Relaxed surfaces of Cu7Nb3Ta2VO18 (C2/m)

Miller indices refer to the conventional cell with roughly a = 9.6 Å, b = 8.5 Å, c = 20.2 Å, beta = 89.5°. A slab's termination, or an adsorbate's site, needn't be the most stable one. Unless it was free, the lattice is the bulk crystal's, which may come from another functional.

A (110) slab (28 Cu, 12 Nb, 72 O, 8 Ta and 4 V atoms, net moment 4 μB), relaxed in r2SCAN:
124
Lattice="6.3738 0 0 -0.2865 20.3203 0 0 0 26.7306" pbc="T T F"
O 5.701 18.687 7.429
O 5.783 5.247 7.508
Cu 0.158 0.07 7.704
O 5.745 11.865 7.772
O 4.409 2.808 7.855
O 1.757 3.924 7.852
Cu -0.041 6.925 7.918
O 1.65 10.672 7.9
O 4.289 16.264 7.923
O 1.687 17.388 7.886
O 0.743 1.789 7.953
Cu -0.007 13.528 8.01
O 4.391 9.617 8.107
O 0.676 15.24 8.068
Cu 2.228 19.103 8.116
Nb 6.138 3.617 8.202
Cu 2.368 5.592 8.182
O 0.617 8.595 8.196
Nb 6.028 17.103 8.214
Cu 2.337 12.282 8.295
O 3.033 0.453 8.396
V 6.038 10.313 8.383
Nb 2.692 2.223 8.48
O 3.023 7.233 8.497
Ta 2.586 9.119 8.625
Ta 2.572 15.74 8.572
O 3.04 13.896 8.668
Cu 4.344 6.865 9.731
Cu 4.38 13.493 9.887
O 6.126 3.898 10.047
O 6.1 10.56 10.049
O 5.989 17.439 10.026
O 2.624 2.573 10.348
O 2.537 9.381 10.399
O 2.487 16.122 10.38
O 5.528 6.469 11.088
O 5.57 13.142 11.238
O 5.431 19.999 11.347
Ta 6.172 4.839 11.748
O 1.776 5.041 11.662
O 1.672 11.726 11.768
Nb 5.935 18.334 11.782
O 1.611 18.512 11.771
Cu -0.002 1.241 11.925
Cu 6.241 7.97 11.881
Ta 5.956 11.356 11.908
Cu -0.118 14.68 11.929
Nb 2.718 3.288 12.11
O 4.393 4.039 12.077
O 4.236 10.757 12.065
O 4.203 17.496 12.125
V 2.48 10.089 12.181
Nb 2.501 16.793 12.195
Cu 2.311 6.721 12.289
Cu 2.292 13.323 12.414
Cu 2.151 20.18 12.383
O 0.586 2.894 12.468
O 0.475 9.573 12.518
O 0.43 16.324 12.575
O 3.109 1.513 12.881
O 3.025 8.299 12.89
O 2.946 14.979 12.978
O 6.277 5.026 13.753
O 6.198 11.706 13.84
O -0.259 18.492 13.849
O 2.419 3.681 14.156
O 2.375 10.432 14.212
Cu 0.557 6.682 14.317
O 2.264 17.111 14.262
Cu 0.412 20.146 14.348
Cu 0.539 13.284 14.442
Nb 0.348 3.212 14.536
V 0.369 9.916 14.549
O 5.02 2.509 14.605
Nb 0.131 16.717 14.621
O 4.987 9.248 14.666
O 4.83 15.966 14.654
Cu 2.967 5.325 14.802
Ta 3.267 8.649 14.823
Cu 2.983 12.035 14.85
Cu 2.851 18.764 14.805
Nb 3.288 1.671 14.949
O 1.238 1.493 14.96
O 1.177 8.279 14.962
Ta 3.051 15.166 14.983
O 1.073 14.964 15.068
O 3.793 0.006 15.383
O 3.654 6.863 15.492
O 3.695 13.536 15.643
O 0.312 10.624 16.332
O 0.363 3.883 16.35
O 0.225 17.432 16.383
O 3.235 2.566 16.704
O 3.123 9.445 16.681
O 3.097 16.107 16.684
Cu 4.843 6.512 16.844
Cu 4.879 13.14 17
O 6.183 6.109 18.063
Ta 0.263 10.886 18.106
Ta 0.277 4.265 18.159
O -0.173 12.772 18.233
V 3.185 9.692 18.347
Nb 0.157 17.782 18.251
O -0.183 19.552 18.335
Cu 0.513 7.723 18.435
Nb 3.196 2.902 18.516
O 2.233 11.41 18.534
Cu 0.481 14.413 18.548
Nb 3.085 16.388 18.529
Cu 0.621 0.902 18.615
O 4.832 10.388 18.623
O 2.174 4.765 18.662
Cu 2.856 6.477 18.721
O 1.163 2.617 18.844
O 4.934 3.741 18.807
O 1.199 9.333 18.83
Cu 2.89 13.08 18.812
O 2.106 18.216 18.778
O 1.092 16.081 18.879
O 4.814 17.197 18.875
O 3.479 8.14 18.958
Cu 2.691 19.934 19.027
O 3.441 14.758 19.223
O 3.522 1.318 19.302

A (010) slab (42 Cu, 18 Nb, 108 O, 12 Ta and 6 V atoms, net moment 6 μB), relaxed in r2SCAN:
186
Lattice="9.5522 0 0 -0.3824 20.3187 0 0 0 29.1682" pbc="T T F"
Cu 0 0 6.641
O 0.092 1.862 6.636
O 9.078 18.457 6.636
O 9.192 5.027 6.747
O -0.022 15.291 6.747
Cu 9.356 6.867 7.005
O -0.016 8.705 6.985
O 9.186 11.614 6.985
Cu -0.186 13.452 7.005
Nb 9.457 3.417 7.572
Nb -0.287 16.902 7.572
V -0.191 10.159 7.837
O 1.419 3.791 8.668
O 7.751 16.528 8.668
O 8.058 3.063 8.785
O 1.111 17.255 8.785
O 7.968 9.885 8.88
O 1.202 10.433 8.88
O 7.178 0.474 9.725
Cu 9.375 6.819 9.732
Cu -0.205 13.5 9.732
O 1.992 19.845 9.725
O 1.647 6.4 9.88
O 7.56 7.234 9.888
O 1.61 13.085 9.888
O 7.523 13.919 9.88
Cu 2.852 1.228 10.032
Cu 6.318 19.09 10.032
Cu 6.814 5.585 10.155
Cu 2.464 8.021 10.191
Cu 6.705 12.298 10.191
Cu 2.356 14.734 10.155
Nb 7.167 2.201 10.267
Ta 2.106 4.571 10.272
Ta 7.064 15.748 10.272
Nb 2.002 18.118 10.267
O 3.292 2.978 10.37
O 6.077 3.915 10.395
Ta 7.098 9.065 10.409
O 3.238 9.657 10.446
O 5.932 10.662 10.446
Ta 2.072 11.254 10.409
O 3.092 16.404 10.395
O 5.877 17.341 10.37
O 3.729 5.198 11.305
O 5.441 15.12 11.305
Cu 4.776 0 11.427
O 5.495 1.725 11.436
Cu 4.572 6.846 11.371
O 5.46 8.442 11.383
O 3.709 11.877 11.383
Cu 4.598 13.473 11.371
O 3.674 18.594 11.436
O 0.922 4.152 11.588
O 8.248 16.166 11.588
O 8.349 2.396 11.67
O 8.237 9.383 11.749
O 0.932 10.936 11.749
O 0.821 17.922 11.67
Nb 4.695 3.476 11.809
V 4.585 10.159 11.8
Nb 4.475 16.843 11.809
Nb 9.418 3.328 13.016
V -0.191 10.159 13.049
Nb -0.248 16.991 13.016
O 3.481 2.81 13.153
O 5.885 4.16 13.168
O 8.545 5.126 13.25
O 0.676 8.523 13.239
O 3.403 9.573 13.162
O 5.766 10.746 13.162
O 8.494 11.796 13.239
O 0.625 15.193 13.25
O 3.285 16.158 13.168
O 5.689 17.508 13.153
Cu 0 0 13.318
O 0.86 1.66 13.259
Cu 9.396 6.845 13.288
Cu -0.226 13.474 13.288
O 8.309 18.659 13.259
O 3.079 0.317 14.584
Cu 7.285 1.267 14.584
Nb 2.504 2.018 14.584
O 8.033 2.939 14.584
O 1.21 3.842 14.584
Ta 6.976 4.838 14.584
Cu 1.888 5.539 14.584
O 6.313 6.586 14.584
Cu 4.53 6.885 14.584
O 2.744 7.117 14.584
Cu 7.28 8.098 14.584
Ta 2.337 8.997 14.584
O 8.102 9.706 14.584
O 1.068 10.613 14.584
Ta 6.833 11.321 14.584
Cu 1.89 12.221 14.584
O 6.426 13.202 14.584
Cu 4.64 13.434 14.584
O 2.857 13.733 14.584
Cu 7.282 14.779 14.584
Ta 2.194 15.481 14.584
O 7.96 16.477 14.584
O 1.137 17.38 14.584
Nb 6.666 18.301 14.584
Cu 1.885 19.052 14.584
O 6.091 20.002 14.584
Cu 0 0 15.85
O 0.86 1.66 15.909
O 8.545 5.126 15.918
Cu 9.396 6.845 15.88
O 0.676 8.523 15.929
O 8.494 11.796 15.929
Cu -0.226 13.474 15.88
O 0.625 15.193 15.918
O 8.309 18.659 15.909
O 3.481 2.81 16.015
O 5.885 4.16 16
O 3.403 9.573 16.006
O 5.766 10.746 16.006
O 3.285 16.158 16
O 5.689 17.508 16.015
V -0.191 10.159 16.12
Nb 9.418 3.328 16.152
Nb -0.248 16.991 16.152
Nb 4.695 3.476 17.359
O 8.237 9.383 17.42
V 4.585 10.159 17.368
O 0.932 10.936 17.42
Nb 4.475 16.843 17.359
O 8.349 2.396 17.498
O 0.821 17.922 17.498
O 0.922 4.152 17.58
O 8.248 16.166 17.58
Cu 4.776 0 17.741
O 5.495 1.725 17.732
O 3.674 18.594 17.732
Cu 4.572 6.846 17.797
O 5.46 8.442 17.785
O 3.709 11.877 17.785
Cu 4.598 13.473 17.797
O 3.729 5.198 17.863
O 5.441 15.12 17.863
O 3.238 9.657 18.722
O 5.932 10.662 18.722
O 3.292 2.978 18.798
O 6.077 3.915 18.773
Ta 7.098 9.065 18.759
Ta 2.072 11.254 18.759
O 3.092 16.404 18.773
O 5.877 17.341 18.798
Nb 7.167 2.201 18.901
Ta 2.106 4.571 18.896
Ta 7.064 15.748 18.896
Nb 2.002 18.118 18.901
Cu 6.814 5.585 19.013
Cu 2.464 8.021 18.977
Cu 6.705 12.298 18.977
Cu 2.356 14.734 19.013
Cu 2.852 1.228 19.137
Cu 6.318 19.09 19.137
O 1.647 6.4 19.288
O 7.56 7.234 19.28
O 1.61 13.085 19.28
O 7.523 13.919 19.288
O 7.178 0.474 19.443
Cu 9.375 6.819 19.437
Cu -0.205 13.5 19.437
O 1.992 19.845 19.443
O 7.968 9.885 20.288
O 1.202 10.433 20.288
O 8.058 3.063 20.383
O 1.111 17.255 20.383
O 1.419 3.791 20.5
O 7.751 16.528 20.5
V -0.191 10.159 21.332
Nb 9.457 3.417 21.597
Nb -0.287 16.902 21.597
Cu 9.356 6.867 22.163
O -0.016 8.705 22.183
O 9.186 11.614 22.183
Cu -0.186 13.452 22.163
O 9.192 5.027 22.422
O -0.022 15.291 22.422
Cu 0 0 22.527
O 0.092 1.862 22.532
O 9.078 18.457 22.532

A (113) slab (42 Cu, 18 Nb, 108 O, 12 Ta and 6 V atoms, net moment 6 μB), relaxed in r2SCAN:
186
Lattice="6.3738 0 0 2.0655 27.6296 0 0 0 28.6567" pbc="T T F"
O 1.312 2.687 7.78
O 1.853 11.588 7.819
O 2.806 21.023 7.879
O 2.012 0.255 8.265
O 4.502 1.737 8.307
O 3.229 9.309 8.346
O 5.709 7.412 8.436
Cu 5.431 9.211 8.361
O 3.932 18.591 8.414
Cu 6.179 18.557 8.444
O 5.155 11.079 8.463
O 6.463 16.738 8.469
Cu 6.939 27.495 8.463
O 5.932 20.45 8.565
O 6.96 25.68 8.6
Nb 6.186 2.68 8.772
V 7.675 21.159 8.764
Nb 6.83 11.934 8.859
Cu 3.216 26.435 8.931
Cu 2.385 7.884 9.047
O 6.716 13.768 8.959
Cu 3.178 17.084 9.003
Cu 5.124 25.105 8.956
O 5.869 4.453 9.067
O 7.469 22.852 9.127
Ta 2.666 1.693 9.15
Ta 4.046 20.251 9.24
Nb 3.278 10.825 9.424
O 1.693 6.248 9.522
O 2.481 15.477 9.513
O 3.252 24.661 9.562
Nb 6.063 6.308 9.796
Ta 6.865 15.574 9.778
O 3.522 12.809 9.945
O 2.794 3.587 9.964
O 2.086 20.268 10.142
Ta 7.549 24.549 10.091
O 0.676 1.845 10.196
O 4.189 22.097 10.192
O 1.33 11.103 10.339
O 4.282 5.98 10.533
O 5.101 15.149 10.529
Cu 0.729 9.36 10.623
Cu 1.419 18.607 10.591
Cu 0.016 0.164 10.772
O 3.205 0.863 10.768
O 5.837 24.188 10.772
Nb 2.639 5.154 10.923
Nb 3.44 14.388 10.899
O 3.842 10.133 10.997
O 4.509 19.406 10.954
V 4.057 23.549 11.056
O 6.352 7.752 11.177
O 7.12 16.976 11.201
O 7.836 26.139 11.274
Cu 4.586 26.95 11.533
O 0.671 5.253 11.609
Cu 3.137 8.578 11.618
O 1.437 14.493 11.577
Cu 3.84 17.818 11.586
O 2.181 23.685 11.69
Cu 4.411 1.533 11.979
Cu 5.792 20.093 12.021
O 2.494 6.994 12.325
O 3.27 16.205 12.305
Cu 6.468 3.688 12.403
Cu 7.163 12.99 12.406
O 3.981 25.425 12.356
Cu 7.893 22.183 12.483
O 3.144 4.487 12.744
O 3.904 13.69 12.719
O 4.642 22.932 12.833
Nb 6.868 7.031 12.968
Nb 1.328 16.233 12.962
O 5.725 2.171 13.076
O 7.134 20.654 13.122
V 2.074 25.477 13.069
O 6.435 11.537 13.17
O 5.141 6.395 13.355
O 5.968 15.572 13.386
Cu 2.51 2.889 13.531
Cu 3.167 12.167 13.515
Cu 3.927 21.397 13.546
O 6.694 24.866 13.475
O 6.908 8.689 13.763
O 7.709 17.897 13.81
O 8.379 27.031 13.769
Ta 3.378 6.039 14.039
Ta 4.944 24.552 13.952
Nb 4.223 15.198 14.07
O 1.85 1.336 14.248
O 2.545 10.582 14.265
O 3.332 19.785 14.271
O 1.372 5.933 14.386
O 2.159 15.136 14.392
O 2.854 24.382 14.409
Nb 6.855 10.52 14.587
Ta 7.7 19.679 14.618
Ta 6.134 1.166 14.704
O 3.369 7.821 14.847
O 4.169 17.029 14.894
O 4.764 26.316 14.888
Cu 0.777 4.321 15.11
Cu 1.538 13.55 15.142
Cu 2.194 22.829 15.126
O 4.384 0.852 15.182
O 5.11 10.146 15.271
O 5.936 19.323 15.302
O 3.944 5.064 15.534
O 4.643 14.181 15.487
V 2.63 0.241 15.588
O 5.353 23.547 15.581
Nb 3.376 9.485 15.695
Nb 4.209 18.687 15.689
O 6.436 2.785 15.824
O 7.174 12.028 15.938
O 7.934 21.231 15.913
Cu 3.185 3.535 16.173
O 0.723 0.293 16.301
Cu 3.915 12.728 16.251
O 2.21 18.724 16.332
Cu 4.61 22.03 16.254
O 1.434 9.513 16.352
Cu 5.286 5.625 16.636
Cu 6.667 24.185 16.678
O 2.523 2.033 16.967
Cu 1.567 17.14 17.039
O 4.033 20.465 17.048
Cu 0.864 7.9 17.071
O 3.267 11.225 17.08
Cu 2.184 26.398 17.124
O 5.307 27.209 17.382
O 3.958 8.742 17.456
O 4.725 17.966 17.479
V 0.647 2.169 17.601
O 6.569 6.312 17.703
O 7.236 15.585 17.659
Nb 2.065 20.564 17.733
Nb 1.264 11.33 17.758
O 5.241 1.529 17.885
O 7.873 24.855 17.889
Cu 4.689 25.554 17.885
Cu 3.976 16.358 18.034
Cu 3.285 7.111 18.066
O 5.977 10.569 18.127
O 6.796 19.738 18.123
O 3.374 14.615 18.318
O 0.516 3.621 18.465
O 2.618 5.45 18.515
O 4.028 23.873 18.46
Ta 3.529 1.169 18.566
O 1.182 12.909 18.711
O 1.91 22.131 18.692
Ta 4.213 10.143 18.879
Nb 5.015 19.409 18.861
O 1.452 1.057 19.095
O 2.223 10.241 19.144
O 3.011 19.47 19.135
Nb 1.426 14.892 19.233
Ta 0.658 5.467 19.417
O 3.609 2.866 19.529
Ta 2.038 24.025 19.507
Cu 2.319 17.834 19.61
O 5.209 21.265 19.59
Cu 5.954 0.613 19.701
Cu 1.526 8.634 19.654
O 4.361 11.95 19.698
Cu 3.554 26.913 19.726
Nb 4.248 13.784 19.798
V 3.402 4.558 19.893
Nb 4.891 23.038 19.885
O 4.118 0.038 20.057
O 5.146 5.268 20.092
O 0.772 7.127 20.242
Cu 4.899 7.161 20.213
O 4.615 8.98 20.188
O 5.923 14.639 20.193
O 5.368 18.306 20.221
Cu 6.204 25.853 20.194
O 1.475 16.409 20.311
Cu 5.647 16.507 20.295
O 6.576 23.981 20.349
O 2.692 25.463 20.392
O 1.898 4.695 20.777
O 2.851 14.13 20.838
O 3.392 23.031 20.877

A (11-3) slab (42 Cu, 18 Nb, 108 O, 12 Ta and 6 V atoms, net moment 6 μB), relaxed in r2SCAN:
186
Lattice="6.3738 0 0 -2.6386 27.9753 0 0 0 28.5974" pbc="T T F"
O 5.143 5.618 7.704
Cu -0.031 6.951 8.137
O 1.619 1.638 8.199
O -0.265 20.186 8.208
O 2.858 24.759 8.246
O 0.652 10.987 8.317
O 3.921 15.322 8.44
O -0.133 26.813 8.537
O 5.639 2.89 8.784
O 2.965 4.019 8.841
O 0.712 17.344 8.809
O 1.207 8.092 8.87
O 4.553 12.163 8.94
O 3.711 21.558 8.866
O 0.984 22.633 8.875
Cu 3.174 26.44 8.906
O 1.896 13.277 9.016
Cu -0.384 15.786 8.954
Cu 3.95 17.074 9.006
Cu -0.838 25.242 9.046
V 0.188 12.427 9.064
Nb -0.699 21.791 9.087
Nb 1.275 3.25 9.16
Ta 4.754 4.682 9.198
Nb 1.81 0.195 9.493
Nb 2.659 23.437 9.466
O 6.2 0.137 9.562
Ta 3.58 13.792 9.563
Ta -0.079 18.807 9.626
O 4.313 18.788 9.596
Cu 2.445 6.999 9.688
O 5.223 9.514 9.672
O -1.497 23.621 9.66
O 0.377 4.902 9.787
O -0.576 14.098 9.815
Cu 4.707 7.807 9.896
Cu 1.79 16.262 9.922
O 3.523 1.088 10.024
Ta 0.791 9.64 9.963
O 2.638 10.38 10.134
O 1.603 19.739 10.062
O 3.986 6.097 10.368
Nb 5.175 1.677 10.503
V 4.194 10.99 10.502
Nb 3.283 20.292 10.547
O 1.061 2.199 10.702
O 0.031 11.48 10.702
O -0.821 20.821 10.7
O 1.915 24.407 10.813
O 2.783 15.066 10.917
O 4.806 3.449 11.155
Cu 0.907 5.731 11.349
O 3.851 12.71 11.3
O 3.026 22.025 11.289
Cu -0.903 24.192 11.347
Cu -0.008 14.877 11.38
O -0.798 27.487 11.406
O -0.093 18.233 11.504
O 0.855 8.875 11.649
Cu 4.631 6.681 12.04
Cu 2.868 25.323 12.022
Cu 3.694 16.026 12.113
O 5.438 0.901 12.187
Cu 1.591 3.1 12.186
O 4.49 10.243 12.221
Cu 0.554 12.322 12.221
O 3.522 19.474 12.215
Cu -0.251 21.61 12.254
Cu 5.365 4.288 12.741
Cu 3.693 22.866 12.803
O -0.218 25.069 12.82
O 1.516 6.511 12.866
Cu 4.444 13.524 12.859
O 0.515 15.805 12.909
Nb -0.703 26.955 13.169
Nb -0.048 17.666 13.282
O 3.636 26.36 13.33
O 5.298 7.669 13.427
V 1.125 8.27 13.434
O 4.379 17.049 13.464
O 2.123 3.838 13.722
O 1.017 27.486 13.698
O 2.674 8.868 13.76
O 1.146 13.083 13.763
O 0.392 22.327 13.761
Ta 4.6 9.526 13.903
O 1.667 18.228 13.865
Ta 5.435 0.244 14.005
O 1.072 0.527 14.143
Nb 3.431 18.981 14.088
O -0.863 19.23 14.225
Cu 3.54 2.885 14.317
O -0.417 5.052 14.336
O 0.131 9.88 14.262
Cu 2.547 12.047 14.281
O -2.062 23.677 14.372
O -1.359 14.404 14.455
Nb 0.018 23.926 14.509
Ta 0.652 14.688 14.592
Ta 1.487 5.406 14.695
O 1.781 24.679 14.733
O 4.941 1.849 14.834
O 3.413 6.063 14.838
O 3.057 20.58 14.836
O 3.965 11.094 14.876
O 2.432 15.421 14.9
O -0.931 25.858 15.133
V 4.963 6.662 15.163
O 0.79 7.262 15.17
O -0.187 16.547 15.268
Nb 3.497 25.241 15.315
Nb 4.151 15.952 15.429
Cu 1.644 1.408 15.739
O 4.572 8.421 15.732
O 2.933 27.102 15.688
O 3.666 17.838 15.777
Cu -0.244 20.041 15.794
Cu 0.722 10.643 15.856
Cu 3.7 21.297 16.344
Cu 5.533 2.61 16.376
O 1.597 4.688 16.376
Cu 4.496 11.831 16.412
O 0.649 14.03 16.41
O -0.074 23.433 16.382
Cu -0.245 26.881 16.484
Cu 1.456 8.251 16.558
Cu 0.581 17.584 16.576
O 5.232 6.057 16.949
O 3.542 24.674 17.093
Cu 6.095 0.055 17.218
Cu 5.18 9.201 17.249
O 4.246 15.42 17.191
O 2.237 2.221 17.297
Cu 4.352 18.715 17.25
O 0.423 20.882 17.308
O 1.282 11.482 17.442
O 0.665 27.841 17.681
O 1.534 18.5 17.784
O -0.317 3.452 17.896
O 5.026 12.732 17.896
O 4.269 22.086 17.897
V 1.894 3.941 18.096
Nb 0.912 13.254 18.095
Nb 0.166 22.615 18.05
O 2.102 8.835 18.229
O 3.449 4.552 18.463
O 1.845 23.168 18.535
Ta 5.296 5.292 18.635
O 2.564 13.844 18.574
Cu 1.38 7.125 18.701
Cu 1.659 26.645 18.676
O 0.289 0.834 18.783
O -0.663 10.029 18.811
O 0.864 5.417 18.925
Cu 3.642 7.933 18.909
O -1.428 19.286 18.937
Ta 2.507 1.14 19.034
O -0.113 14.794 19.035
O -0.865 24.119 19.001
Ta 3.527 24.099 18.971
Nb 4.277 14.737 19.104
Nb 0.789 19.47 19.132
Ta 1.333 10.25 19.4
Nb 4.812 11.682 19.437
V 5.9 2.505 19.534
Nb 4.148 21.116 19.511
O 4.191 1.655 19.581
Cu 4.286 17.665 19.551
Cu -0.501 25.833 19.592
Cu -2.541 27.121 19.644
O 1.534 2.769 19.657
O 4.88 6.84 19.728
Cu 0.274 16.467 19.692
O 2.464 20.274 19.723
O -0.262 21.349 19.731
O 3.122 10.913 19.756
O 0.449 12.042 19.813
O 2.737 25.563 19.789
O 3.582 16.093 20.06
O -0.472 27.585 20.157
O 5.435 3.944 20.28
O 4.469 13.294 20.398
O 0.591 18.148 20.351
O 3.714 22.721 20.389
Cu -0.256 7.981 20.46
O 0.945 9.314 20.893
